Relaxed crystal structures

InCl3 (P63/mmc), relaxed in rev-vdW-DF2:
{"group": "P6_3/mmc", "cell": {"a": 8.992, "c": 3.437}, "sites": [["In", "2c", "1/3", "2/3", 0.25], ["Cl", "6h", 0.7899, 0.5798, 0.25]]}

InCl3 (C2/m), relaxed in rev-vdW-DF2:
{"group": "C2/m", "cell": {"a": 6.452, "b": 11.16, "c": 6.307, "beta": 109.52}, "sites": [["In", "4g", 0, 0.1664, 0], ["Cl", "4i", 0.2277, 0, 0.2467], ["Cl", "8j", 0.2539, 0.3253, 0.2427]]}

Cs2AgInCl6 (Fm-3m), relaxed in rev-vdW-DF2:
{"group": "Fm-3m", "cell": {"a": 10.478}, "sites": [["Cs", "8c", 0.25, 0.25, 0.25], ["Ag", "4b", 0.5, 0.5, 0.5], ["In", "4a", 0, 0, 0], ["Cl", "24e", 0.2431, 0, 0]]}

Cs2KInCl6 (Fm-3m), relaxed in rev-vdW-DF2:
{"group": "Fm-3m", "cell": {"a": 10.912}, "sites": [["Cs", "8c", 0.25, 0.25, 0.25], ["K", "4b", 0.5, 0.5, 0.5], ["In", "4a", 0, 0, 0], ["Cl", "24e", 0.2316, 0, 0]]}

InRhCl6 (P312), relaxed in rev-vdW-DF2:
{"group": "P312", "cell": {"a": 6.245, "c": 5.88}, "sites": [["Rh", "1a", 0, 0, 0], ["In", "1c", "1/3", "2/3", 0], ["Cl", "6l", 0.3049, 0.3085, 0.2323]]}

In(NO2)Cl2 (Imm2), relaxed in rev-vdW-DF2:
{"group": "Imm2", "cell": {"a": 3.724, "b": 12.125, "c": 5.294}, "sites": [["In", "2a", 0, 0, 0], ["N", "2a", 0, 0, 0.5327], ["O", "4d", 0, 0.0876, 0.4088], ["Cl", "4d", 0, 0.3579, 0.4381]]}

In(NO2)Cl2 (C2/c), relaxed in rev-vdW-DF2:
{"group": "C2/c", "cell": {"a": 11.937, "b": 7.045, "c": 6.85, "beta": 120.23}, "sites": [["In", "4e", 0, 0.1049, 0.25], ["N", "4e", 0, 0.489, 0.25], ["O", "8f", 0.0868, 0.3917, 0.4085], ["Cl", "8f", 0.1492, 0.099, 0.0747]]}

InOCl2 (C2/m), relaxed in rev-vdW-DF2:
{"group": "C2/m", "cell": {"a": 6.691, "b": 11.061, "c": 6.362, "beta": 109.28}, "sites": [["In", "4g", 0, 0.1788, 0], ["O", "4i", 0.1005, 0, 0.1153], ["Cl", "8j", 0.2653, 0.3189, 0.2493]]}

In(NO2)Cl2 (Cmcm), relaxed in rev-vdW-DF2:
{"group": "Cmcm", "cell": {"a": 3.659, "b": 11.926, "c": 11.662}, "sites": [["In", "4a", 0, 0, 0], ["N", "4c", 0, 0.0427, 0.25], ["O", "8f", 0, 0.1026, 0.16], ["Cl", "8f", 0, 0.6275, 0.9244]]}

In2(NO2)Cl5 (Amm2), relaxed in rev-vdW-DF2:
{"group": "Amm2", "cell": {"a": 10.553, "b": 3.681, "c": 12.07}, "sites": [["In", "4c", 0.2826, 0, 0], ["N", "2a", 0, 0, 0.0323], ["O", "4c", 0.0991, 0, 0.0917], ["Cl", "2b", 0.5, 0, 0.9044], ["Cl", "4c", 0.3398, 0, 0.6359], ["Cl", "4c", 0.2052, 0, 0.3711]]}

In2(NO2)Cl5 (C2), relaxed in rev-vdW-DF2:
{"group": "C2", "cell": {"a": 12.304, "b": 6.773, "c": 6.91, "beta": 122.42}, "sites": [["In", "2a", 0, 0.105, 0], ["In", "2b", 0, 0.8808, 0.5], ["N", "2a", 0, 0.5039, 0], ["O", "4c", 0.0961, 0.4028, 0.1416], ["Cl", "4c", 0.1515, 0.0783, 0.8401], ["Cl", "4c", 0.8471, 0.912, 0.6554], ["Cl", "2b", 0, 0.5352, 0.5]]}

In2(NO2)Cl5 (P1), relaxed in rev-vdW-DF2:
{"group": "P1", "cell": {"a": 6.536, "b": 6.744, "c": 6.446, "alpha": 95.63, "beta": 107.75, "gamma": 59.24}, "sites": [["In", "1a", 0.829, 0.342, 0], ["In", "1a", 0.1663, 0.6527, -0.002], ["Cl", "1a", 0.8036, 0.0169, 0.7749], ["Cl", "1a", 0.9037, 0.6523, 0.2182], ["Cl", "1a", 0.5881, 0.3222, 0.2319], ["Cl", "1a", 0.0692, 0.3675, 0.767], ["Cl", "1a", 0.4151, 0.6468, 0.7546], ["O", "1a", 0.2989, 0.8442, 0.2435], ["N", "1a", 0.202, 0.0661, 0.2477], ["O", "1a", 0.311, 0.1363, 0.3928]]}
